Relaxed structures from a DFT study of these cases:
- Si vacancy in TaSi2 (P6222)
- Ta vacancy in TaSi2 (P6222)
- interstitial Si in TaSi2 (P6222)
- interstitial Ta in TaSi2 (P6222)
- Ta on Si's site in TaSi2 (P6222)
- off-center Si on Ta's site in TaSi2 (P6222)

They can include metastable forms and reference structures, such as a clean host or a free molecule. Learned potentials proposed many of the starting structures, and made any amorphous part.

A periodic cell (Si163Ta81), relaxed in r2SCAN:
244
Lattice="14.3266 0 0 -7.1633 12.4072 0 0 0 19.6811" pbc="T T T"
Si 0 0 0
Si 5.918 0.655 1.095
Si 10.696 0.657 1.099
Ta -1.182 2.091 1.119
Ta 3.626 2.1 1.101
Ta 8.353 2.063 1.098
Si 6.034 3.477 1.096
Si 10.804 3.482 1.103
Si 1.262 3.571 1.074
Si -1.252 4.815 1.114
Si 3.539 4.81 1.096
Si 8.301 4.784 1.098
Ta -3.582 6.204 1.097
Ta 1.197 6.22 1.095
Ta 5.966 6.188 1.095
Si -1.138 7.623 1.098
Si 3.625 7.597 1.096
Si 8.415 7.592 1.114
Si 5.901 8.836 1.074
Si -3.64 8.925 1.103
Si 1.129 8.93 1.096
Ta -1.19 10.344 1.098
Ta 3.537 10.307 1.101
Ta 8.345 10.316 1.119
Si -3.533 11.75 1.099
Si 1.246 11.752 1.095
Si 1.332 1.112 1.39
Si 5.832 11.295 1.39
Ta 7.163 0 3.282
Ta 11.921 0.024 3.333
Si 4.782 1.303 3.29
Si 9.544 1.316 3.283
Si 7.165 2.823 3.285
Si 11.935 2.841 3.291
Si 2.408 2.864 3.318
Ta -0.001 4.144 3.292
Ta 4.776 4.139 3.287
Ta 9.552 4.136 3.287
Si 7.165 5.443 3.285
Si -2.391 5.454 3.289
Si 2.386 5.461 3.287
Si 4.777 6.946 3.287
Si -0.002 6.964 3.285
Si 9.554 6.954 3.289
Ta -2.388 8.271 3.287
Ta 2.387 8.268 3.287
Ta 7.164 8.263 3.292
Si 4.755 9.543 3.318
Si -4.772 9.566 3.291
Si -0.001 9.584 3.285
Si -2.381 11.091 3.283
Si 2.381 11.104 3.29
Ta -4.758 12.383 3.333
Si -0.059 1.322 3.357
Si 7.222 11.086 3.357
Si 13.183 0.645 5.514
Si 3.655 0.662 5.485
Si 8.412 0.657 5.471
Ta 1.198 2.071 5.478
Ta 5.974 2.069 5.472
Ta 10.745 2.066 5.471
Si -1.253 3.484 5.479
Si 3.538 3.485 5.484
Si 8.299 3.481 5.471
Si 1.254 4.795 5.475
Si 6.03 4.792 5.472
Si 10.803 4.792 5.473
Ta -1.192 6.202 5.47
Ta 3.582 6.204 5.474
Ta 8.355 6.205 5.47
Si -3.64 7.615 5.473
Si 1.133 7.615 5.472
Si 5.909 7.612 5.475
Si -1.136 8.927 5.471
Si 3.626 8.923 5.484
Si 8.416 8.924 5.479
Ta -3.582 10.341 5.471
Ta 1.189 10.338 5.472
Ta 5.965 10.336 5.478
Si -1.249 11.75 5.471
Si 3.508 11.745 5.485
Si -6.02 11.763 5.514
Si 1.137 0.664 7.669
Si 5.912 0.655 7.656
Si 10.685 0.657 7.659
Ta -1.195 2.07 7.664
Ta 3.583 2.069 7.661
Ta 8.358 2.069 7.656
Si 1.252 3.484 7.659
Si 6.029 3.48 7.657
Si 10.802 3.48 7.656
Si -1.252 4.795 7.657
Si 3.524 4.795 7.661
Si 8.299 4.792 7.655
Ta -3.582 6.204 7.656
Ta 1.194 6.205 7.658
Ta 5.969 6.202 7.658
Si -1.136 7.615 7.655
Si 3.64 7.613 7.661
Si 8.415 7.612 7.657
Si -3.639 8.927 7.656
Si 1.134 8.927 7.657
Si 5.911 8.924 7.659
Ta -5.969 10.337 7.664
Ta -1.194 10.339 7.656
Ta 3.58 10.338 7.661
Si -3.522 11.75 7.659
Si 6.026 11.744 7.669
Si 1.251 11.752 7.656
Ta 2.39 0 9.841
Ta 7.163 0 9.841
Ta 11.936 0 9.841
Si 0 1.313 9.841
Si 4.778 1.311 9.841
Si 9.548 1.311 9.84
Si 2.389 2.828 9.841
Si 7.163 2.824 9.841
Si 11.938 2.828 9.84
Ta 0 4.138 9.841
Ta 4.776 4.136 9.841
Ta 9.55 4.136 9.84
Si -2.388 5.449 9.839
Si 2.388 5.449 9.842
Si 7.163 5.446 9.841
Si 0 6.961 9.841
Si 4.776 6.959 9.842
Si 9.551 6.959 9.839
Ta -2.387 8.272 9.84
Ta 2.387 8.272 9.841
Ta 7.163 8.269 9.841
Si -4.774 9.579 9.84
Si 0 9.583 9.841
Si 4.774 9.579 9.841
Si -2.385 11.096 9.84
Si 2.385 11.096 9.841
Si 7.163 11.095 9.841
Si 3.642 0.657 12.022
Si 8.414 0.655 12.025
Si 13.189 0.664 12.012
Ta 1.195 2.07 12.017
Ta 5.969 2.069 12.025
Ta 10.743 2.069 12.02
Si -1.252 3.484 12.022
Si 3.524 3.48 12.025
Si 8.297 3.48 12.024
Si 1.252 4.795 12.024
Si 6.027 4.792 12.026
Si 10.803 4.795 12.021
Ta -1.194 6.205 12.023
Ta 3.582 6.204 12.025
Ta 8.357 6.202 12.023
Si -3.64 7.613 12.021
Si 1.136 7.615 12.026
Si 5.911 7.612 12.024
Si -1.134 8.927 12.024
Si 3.639 8.927 12.025
Si 8.415 8.924 12.022
Ta -3.58 10.338 12.02
Ta 1.194 10.339 12.025
Ta 5.969 10.337 12.017
Si -6.026 11.744 12.012
Si 3.522 11.75 12.022
Si -1.251 11.752 12.025
Si 1.144 0.645 14.167
Si 5.915 0.657 14.21
Si 10.671 0.662 14.196
Ta 3.581 2.066 14.21
Ta 8.353 2.069 14.209
Ta 13.129 2.071 14.203
Si 1.253 3.484 14.202
Si 6.027 3.481 14.21
Si 10.789 3.485 14.197
Si -1.254 4.795 14.206
Si 3.524 4.792 14.208
Si 8.297 4.792 14.209
Ta -3.582 6.204 14.207
Ta 1.192 6.202 14.211
Ta 5.971 6.205 14.211
Si -1.133 7.615 14.209
Si 3.64 7.615 14.208
Si 8.417 7.612 14.206
Si -3.626 8.923 14.197
Si 1.136 8.927 14.21
Si 5.91 8.924 14.202
Ta -5.965 10.336 14.203
Ta -1.189 10.338 14.209
Ta 3.582 10.341 14.21
Si -3.508 11.745 14.196
Si 1.249 11.75 14.21
Si 6.02 11.763 14.167
Ta 2.406 0.024 16.348
Si 0.059 1.322 16.324
Si 7.104 11.086 16.324
Ta 4.758 12.383 16.348
Ta 7.163 0 16.399
Si 4.782 1.316 16.398
Si 9.544 1.303 16.391
Si 2.392 2.841 16.39
Si 7.162 2.823 16.396
Si 11.918 2.864 16.363
Ta 0.001 4.144 16.389
Ta 4.775 4.136 16.395
Ta 9.55 4.139 16.394
Si 7.161 5.443 16.396
Si -2.386 5.461 16.394
Si 2.391 5.454 16.392
Si 9.549 6.946 16.394
Si 0.002 6.964 16.396
Si 4.772 6.954 16.392
Ta -2.387 8.268 16.394
Ta 2.388 8.271 16.395
Ta 7.163 8.263 16.389
Si -4.755 9.543 16.363
Si 0.001 9.584 16.396
Si 4.772 9.566 16.39
Si -2.381 11.104 16.391
Si 2.381 11.091 16.398
Si 12.995 1.112 18.291
Si -5.832 11.295 18.291
Si 3.631 0.657 18.582
Si 8.409 0.655 18.586
Ta 1.182 2.091 18.562
Ta 5.973 2.063 18.583
Ta 10.7 2.1 18.58
Si 3.523 3.482 18.578
Si 8.292 3.477 18.585
Si -1.262 3.571 18.607
Si 1.252 4.815 18.567
Si 6.025 4.784 18.583
Si 10.788 4.81 18.585
Ta -1.197 6.22 18.586
Ta 3.582 6.204 18.584
Ta 8.36 6.188 18.586
Si -3.625 7.597 18.585
Si 1.138 7.623 18.583
Si 5.911 7.592 18.567
Si 8.425 8.836 18.607
Si -1.129 8.93 18.585
Si 3.64 8.925 18.578
Ta -3.537 10.307 18.58
Ta 1.19 10.344 18.583
Ta 5.982 10.316 18.562
Si -1.246 11.752 18.586
Si 3.533 11.75 18.582

A periodic cell (Si162Ta80), relaxed in r2SCAN:
242
Lattice="14.3266 0 0 -7.1633 12.4072 0 0 0 19.6811" pbc="T T T"
Si 1.055 0.693 1.078
Si 5.907 0.657 1.093
Si 10.715 0.672 1.093
Ta 3.587 2.072 1.098
Ta 8.351 2.064 1.098
Si 10.884 3.442 1.078
Si 1.224 3.464 1.093
Si 6.031 3.479 1.093
Si -1.26 4.703 1.109
Si 3.508 4.783 1.093
Si 8.323 4.782 1.086
Ta -3.571 6.185 1.093
Ta 1.2 6.206 1.088
Ta 5.976 6.207 1.093
Si -1.14 7.59 1.1
Si 3.641 7.62 1.094
Si 8.421 7.619 1.093
Si -3.645 8.924 1.093
Si 1.135 8.923 1.094
Si 5.915 8.953 1.1
Ta -1.201 10.335 1.093
Ta 3.575 10.336 1.088
Ta -5.98 10.358 1.093
Si -3.548 11.761 1.086
Si 1.267 11.76 1.093
Si 6.035 11.84 1.109
Si -0.091 1.432 3.195
Si 12.03 2.704 3.195
Ta 2.37 0.022 3.268
Si 4.774 1.318 3.281
Si 9.562 1.31 3.273
Si 2.377 2.826 3.273
Si 7.165 2.818 3.281
Ta 0.012 4.144 3.307
Ta 4.782 4.138 3.278
Ta 9.569 4.114 3.268
Si -2.378 5.447 3.284
Si 2.393 5.448 3.275
Si 7.178 5.438 3.275
Si -0.001 6.952 3.278
Si 4.779 6.959 3.278
Si 9.556 6.953 3.283
Ta -2.391 8.274 3.28
Ta 2.388 8.271 3.279
Ta 7.166 8.269 3.28
Si -4.78 9.59 3.283
Si -0.004 9.584 3.278
Si 4.777 9.591 3.278
Si -2.402 11.105 3.275
Si 2.383 11.095 3.275
Si 7.153 11.096 3.284
Ta -0.007 12.405 3.278
Ta 4.763 12.399 3.307
Si 3.629 0.659 5.462
Si 8.414 0.657 5.461
Si 13.204 0.666 5.458
Ta 1.193 2.065 5.462
Ta 5.969 2.068 5.468
Ta 10.745 2.071 5.462
Si -1.266 3.469 5.458
Si 3.525 3.479 5.461
Si 8.309 3.477 5.462
Si 1.254 4.791 5.472
Si 6.031 4.793 5.466
Si 10.812 4.779 5.459
Ta -1.192 6.204 5.473
Ta 3.584 6.206 5.467
Ta 8.363 6.198 5.465
Si -3.64 7.617 5.465
Si 1.137 7.616 5.467
Si 5.912 7.617 5.465
Si -1.137 8.926 5.465
Si 3.638 8.927 5.467
Si 8.415 8.926 5.465
Ta -3.588 10.345 5.465
Ta 1.191 10.337 5.467
Ta 5.968 10.339 5.473
Si -6.036 11.764 5.459
Si -1.256 11.75 5.466
Si 3.521 11.752 5.472
Si 10.688 0.661 7.65
Si 1.251 3.475 7.65
Si -1.25 4.783 7.65
Ta -3.58 6.204 7.648
Ta 8.355 10.339 7.648
Si 6.025 11.759 7.65
Si 1.136 0.658 7.653
Si 5.91 0.655 7.653
Ta -1.194 2.068 7.663
Ta 3.583 2.069 7.653
Ta 8.356 2.067 7.653
Si 6.028 3.481 7.653
Si 10.803 3.478 7.653
Si 3.523 4.789 7.652
Si 8.302 4.789 7.652
Ta 1.192 6.203 7.654
Ta 5.969 6.204 7.654
Si -1.137 7.618 7.656
Si 3.638 7.616 7.654
Si 8.415 7.614 7.653
Si -3.639 8.929 7.653
Si 1.137 8.927 7.654
Si 5.913 8.925 7.656
Ta -1.194 10.339 7.654
Ta 3.583 10.34 7.654
Si -3.526 11.754 7.652
Si 1.252 11.754 7.652
Ta 2.388 0 9.841
Ta 7.163 0 9.84
Ta 11.938 0 9.839
Si 0.002 1.311 9.842
Si 4.775 1.312 9.84
Si 9.551 1.312 9.839
Si 2.388 2.824 9.839
Si 7.164 2.824 9.84
Si 11.937 2.825 9.842
Ta 0.001 4.136 9.839
Ta 4.776 4.136 9.84
Ta 9.551 4.136 9.841
Si -2.387 5.448 9.838
Si 2.389 5.447 9.84
Si 7.164 5.447 9.839
Si -0.001 6.959 9.841
Si 4.775 6.96 9.84
Si 9.552 6.959 9.839
Ta -2.389 8.272 9.841
Ta 2.388 8.271 9.842
Ta 7.164 8.271 9.841
Si -4.777 9.584 9.839
Si 0 9.583 9.84
Si 4.776 9.584 9.841
Si -2.389 11.096 9.839
Si 2.387 11.096 9.84
Si 7.163 11.095 9.838
Si 3.639 0.656 12.027
Si 8.415 0.655 12.028
Si 13.191 0.654 12.026
Ta 1.194 2.069 12.028
Ta 5.969 2.068 12.026
Ta 10.744 2.067 12.028
Si -1.252 3.482 12.026
Si 3.524 3.481 12.028
Si 8.3 3.48 12.027
Si 1.252 4.792 12.029
Si 6.027 4.791 12.028
Si 10.802 4.791 12.03
Ta -1.194 6.203 12.027
Ta 3.582 6.204 12.028
Ta 8.357 6.205 12.027
Si -3.639 7.614 12.029
Si 1.136 7.615 12.028
Si 5.912 7.617 12.028
Si -1.136 8.926 12.028
Si 3.64 8.928 12.028
Si 8.415 8.929 12.029
Ta -3.581 10.338 12.027
Ta 1.194 10.339 12.028
Ta 5.97 10.339 12.027
Si -6.027 11.752 12.03
Si -1.252 11.752 12.028
Si 3.524 11.751 12.029
Si 1.13 0.662 14.218
Si 5.912 0.657 14.214
Si 10.692 0.654 14.218
Ta -1.194 2.068 14.205
Ta 3.58 2.067 14.214
Ta 8.358 2.069 14.214
Si 1.247 3.482 14.218
Si 6.027 3.479 14.214
Si 10.809 3.474 14.218
Si -1.25 4.79 14.215
Si 3.522 4.792 14.216
Si 8.298 4.794 14.212
Ta 1.195 6.204 14.215
Ta 5.969 6.203 14.214
Ta 10.744 6.202 14.219
Si -1.135 7.612 14.216
Si 3.641 7.616 14.215
Si 8.414 7.616 14.215
Si -3.638 8.927 14.215
Si 1.135 8.927 14.215
Si 5.91 8.931 14.216
Ta -5.968 10.341 14.219
Ta -1.194 10.339 14.214
Ta 3.58 10.339 14.215
Si -3.522 11.749 14.212
Si 1.254 11.75 14.216
Si 6.026 11.752 14.215
Ta 2.388 0.001 16.395
Ta 11.942 -0.001 16.406
Si -0.016 1.305 16.41
Si 4.776 1.313 16.4
Si 9.55 1.309 16.396
Si 2.388 2.827 16.396
Si 7.163 2.823 16.4
Si 11.955 2.831 16.41
Ta -0.003 4.137 16.406
Ta 4.779 4.137 16.401
Ta 9.55 4.134 16.395
Si -2.381 5.433 16.408
Si 2.388 5.449 16.407
Si 7.165 5.447 16.403
Si -0.002 6.949 16.406
Si 4.778 6.963 16.402
Si 9.55 6.96 16.402
Ta -2.386 8.263 16.402
Ta 2.388 8.271 16.4
Ta 7.162 8.28 16.402
Si -4.774 9.583 16.402
Si -0.003 9.58 16.402
Si 4.778 9.594 16.406
Si -2.389 11.095 16.403
Si 2.388 11.094 16.407
Si 7.157 11.11 16.408
Ta -0.003 12.406 16.401
Si 3.633 0.659 18.59
Si 8.412 0.652 18.593
Ta 1.207 2.074 18.561
Ta 5.969 2.068 18.589
Ta 10.732 2.061 18.561
Si 3.527 3.484 18.593
Si 8.306 3.477 18.59
Si 1.248 4.781 18.595
Si 6.028 4.795 18.59
Si 10.798 4.782 18.583
Ta -1.184 6.177 18.6
Ta 3.587 6.208 18.59
Ta 8.357 6.208 18.588
Si -3.636 7.608 18.585
Si 1.14 7.611 18.587
Si 5.911 7.633 18.593
Si -1.135 8.91 18.593
Si 3.635 8.932 18.587
Si 8.412 8.935 18.585
Ta -3.581 10.335 18.588
Ta 1.189 10.334 18.59
Ta 5.96 10.366 18.6
Si -1.253 11.748 18.59
Si -6.023 11.76 18.583
Si 3.527 11.762 18.595
Si 13.132 0.795 18.673
Si -1.193 3.341 18.673

A periodic cell (Si161Ta81), relaxed in r2SCAN:
242
Lattice="14.3266 0 0 -7.1633 12.4072 0 0 0 19.6811" pbc="T T T"
Si 1.185 0.708 1.116
Si 5.894 0.662 1.114
Si 10.689 0.655 1.091
Ta 3.6 2.073 1.05
Ta 8.363 2.069 1.092
Ta 13.131 2.064 1.091
Si 6.028 3.478 1.088
Si 10.806 3.477 1.094
Si -1.237 4.786 1.081
Si 3.5 4.754 1.132
Si 8.301 4.793 1.095
Ta 1.196 6.212 1.095
Ta 5.967 6.202 1.092
Ta 10.744 6.202 1.093
Si -1.134 7.613 1.094
Si 3.639 7.611 1.097
Si 8.415 7.615 1.095
Si -3.633 8.926 1.091
Si 1.137 8.926 1.093
Si 5.913 8.929 1.096
Ta -5.964 10.345 1.1
Ta -1.187 10.335 1.092
Ta 3.586 10.344 1.093
Si -3.514 11.753 1.088
Si 1.249 11.753 1.095
Si 6.037 11.76 1.095
Si 1.3 3.442 1.178
Ta 7.159 0.006 3.281
Ta 11.943 0.006 3.279
Si 9.551 1.31 3.28
Si 0.12 1.395 3.265
Si 4.656 1.395 3.296
Si 7.154 2.809 3.277
Si 11.948 2.809 3.283
Ta -0.04 4.147 3.279
Ta 4.816 4.147 3.281
Ta 9.551 4.131 3.28
Si 2.388 5.348 3.28
Si -2.38 5.435 3.275
Si 7.156 5.435 3.286
Si 0.009 6.947 3.285
Si 4.767 6.947 3.275
Si 9.551 6.952 3.28
Ta -2.387 8.27 3.281
Ta 2.388 8.256 3.28
Ta 7.162 8.27 3.28
Si -4.776 9.578 3.28
Si 0.002 9.581 3.282
Si 4.774 9.581 3.278
Si -2.381 11.111 3.278
Si 2.388 11.1 3.28
Si 7.157 11.111 3.283
Ta -4.776 12.334 3.28
Si 3.591 0.708 5.444
Si 13.208 0.662 5.446
Si 3.476 3.442 5.382
Si 1.276 4.754 5.428
Si 8.413 0.655 5.47
Ta 1.175 2.073 5.51
Ta 5.971 2.064 5.469
Ta 10.739 2.069 5.469
Si -1.253 3.478 5.473
Si 8.296 3.477 5.466
Si 6.013 4.786 5.479
Si 10.801 4.793 5.465
Ta -1.191 6.202 5.468
Ta 3.58 6.212 5.465
Ta 8.358 6.202 5.467
Si -3.64 7.615 5.466
Si 1.137 7.611 5.463
Si 5.909 7.613 5.466
Si -1.137 8.929 5.465
Si 3.639 8.926 5.467
Si 8.409 8.926 5.469
Ta -3.587 10.345 5.461
Ta 1.19 10.344 5.467
Ta 5.963 10.335 5.468
Si -6.037 11.753 5.472
Si -1.262 11.76 5.466
Si 3.526 11.753 5.465
Si 3.531 4.765 7.616
Ta 1.196 6.202 7.646
Si -3.522 11.763 7.643
Si 6.025 11.757 7.649
Si 1.143 0.661 7.656
Si 5.91 0.654 7.654
Si 10.69 0.655 7.654
Ta -1.185 2.065 7.651
Ta 3.587 2.07 7.663
Ta 8.361 2.068 7.657
Si 1.26 3.484 7.658
Si 6.025 3.476 7.653
Si 10.804 3.482 7.653
Si -1.247 4.793 7.653
Si 8.299 4.79 7.654
Ta -3.581 6.203 7.654
Ta 5.969 6.203 7.657
Si -1.136 7.616 7.653
Si 3.636 7.613 7.655
Si 8.414 7.615 7.654
Si -3.639 8.932 7.652
Si 1.137 8.925 7.651
Si 5.913 8.926 7.654
Ta -1.193 10.339 7.653
Ta 3.584 10.34 7.654
Ta 8.356 10.338 7.655
Si 1.252 11.751 7.654
Ta 2.389 0 9.842
Ta 7.163 0 9.841
Si 0.001 1.31 9.84
Si 4.777 1.312 9.843
Si 9.553 1.311 9.84
Si 2.389 2.827 9.842
Si 7.163 2.824 9.839
Si 11.941 2.822 9.84
Ta 0 4.137 9.842
Ta 4.777 4.137 9.839
Ta 9.553 4.134 9.842
Si -2.386 5.447 9.839
Si 2.397 5.448 9.829
Si 7.165 5.447 9.842
Si 0.003 6.958 9.837
Si 4.774 6.958 9.84
Si 9.552 6.96 9.841
Ta -2.387 8.271 9.839
Ta 2.387 8.271 9.84
Ta 7.164 8.271 9.842
Si -4.775 9.584 9.84
Si 0.001 9.583 9.839
Si 4.776 9.583 9.841
Si -2.39 11.095 9.837
Si 2.388 11.095 9.84
Si 7.161 11.096 9.84
Ta 4.774 12.406 9.843
Si 3.639 0.656 12.027
Si 8.415 0.657 12.027
Si 13.191 0.656 12.028
Ta 1.195 2.068 12.027
Ta 5.969 2.069 12.028
Ta 10.746 2.068 12.027
Si -1.251 3.48 12.027
Si 3.525 3.483 12.028
Si 8.299 3.48 12.027
Si 1.255 4.795 12.023
Si 6.027 4.793 12.027
Si 10.804 4.792 12.027
Ta -1.193 6.204 12.026
Ta 3.582 6.205 12.028
Ta 8.358 6.204 12.028
Si -3.639 7.616 12.027
Si 1.136 7.616 12.026
Si 5.911 7.616 12.027
Si -1.136 8.927 12.026
Si 3.64 8.927 12.027
Si 8.416 8.927 12.027
Ta -3.582 10.339 12.028
Ta 1.193 10.34 12.027
Ta 5.969 10.339 12.028
Si -6.028 11.751 12.027
Si -1.252 11.75 12.026
Si 3.522 11.752 12.028
Si 1.136 0.656 14.214
Si 5.911 0.656 14.213
Si 10.687 0.657 14.214
Ta -1.194 2.069 14.214
Ta 3.581 2.068 14.214
Ta 8.357 2.068 14.215
Si 1.25 3.483 14.214
Si 6.027 3.48 14.214
Si 10.803 3.48 14.214
Si -1.252 4.793 14.214
Si 3.52 4.795 14.218
Si 8.298 4.792 14.214
Ta -3.582 6.204 14.214
Ta 1.194 6.205 14.213
Ta 5.968 6.204 14.215
Si -1.135 7.616 14.214
Si 3.639 7.616 14.215
Si 8.414 7.616 14.215
Si -3.64 8.927 14.214
Si 1.136 8.927 14.214
Si 5.911 8.927 14.215
Ta -5.969 10.339 14.214
Ta -1.194 10.339 14.213
Ta 3.582 10.34 14.214
Si -3.523 11.751 14.214
Si 1.253 11.752 14.214
Si 6.028 11.75 14.216
Ta 2.387 0 16.399
Ta 11.939 0 16.401
Si -0.001 1.312 16.399
Si 4.774 1.31 16.401
Si 9.549 1.311 16.402
Si 2.386 2.827 16.4
Si 7.161 2.822 16.401
Si 11.939 2.824 16.402
Ta -0.001 4.137 16.402
Ta 4.775 4.137 16.399
Ta 9.55 4.134 16.4
Si -2.39 5.447 16.4
Si 2.378 5.448 16.412
Si 7.162 5.447 16.402
Si 0.002 6.958 16.401
Si 4.773 6.958 16.405
Si 9.55 6.96 16.4
Ta -2.388 8.271 16.4
Ta 2.388 8.271 16.402
Ta 7.163 8.271 16.402
Si -4.776 9.584 16.401
Si -0.001 9.583 16.401
Si 4.775 9.583 16.402
Si -2.386 11.096 16.402
Si 2.388 11.095 16.401
Si 7.166 11.095 16.404
Ta 0.001 12.406 16.398
Si 3.633 0.661 18.586
Si 8.412 0.655 18.587
Si 13.192 0.654 18.588
Ta 1.188 2.07 18.578
Ta 5.961 2.065 18.591
Ta 10.741 2.068 18.584
Si -1.249 3.476 18.588
Si 3.516 3.484 18.584
Si 8.298 3.482 18.588
Si 1.244 4.765 18.626
Si 6.022 4.793 18.588
Si 10.803 4.79 18.588
Ta -1.193 6.203 18.584
Ta 3.579 6.202 18.595
Ta 8.357 6.203 18.587
Si -3.639 7.615 18.587
Si 1.14 7.613 18.587
Si 5.911 7.616 18.589
Si -1.137 8.926 18.587
Si 3.639 8.925 18.591
Si 8.415 8.932 18.59
Ta -3.581 10.338 18.587
Ta 1.191 10.34 18.588
Ta 5.968 10.339 18.588
Si -6.029 11.763 18.598
Si -1.25 11.757 18.593
Si 3.523 11.751 18.588
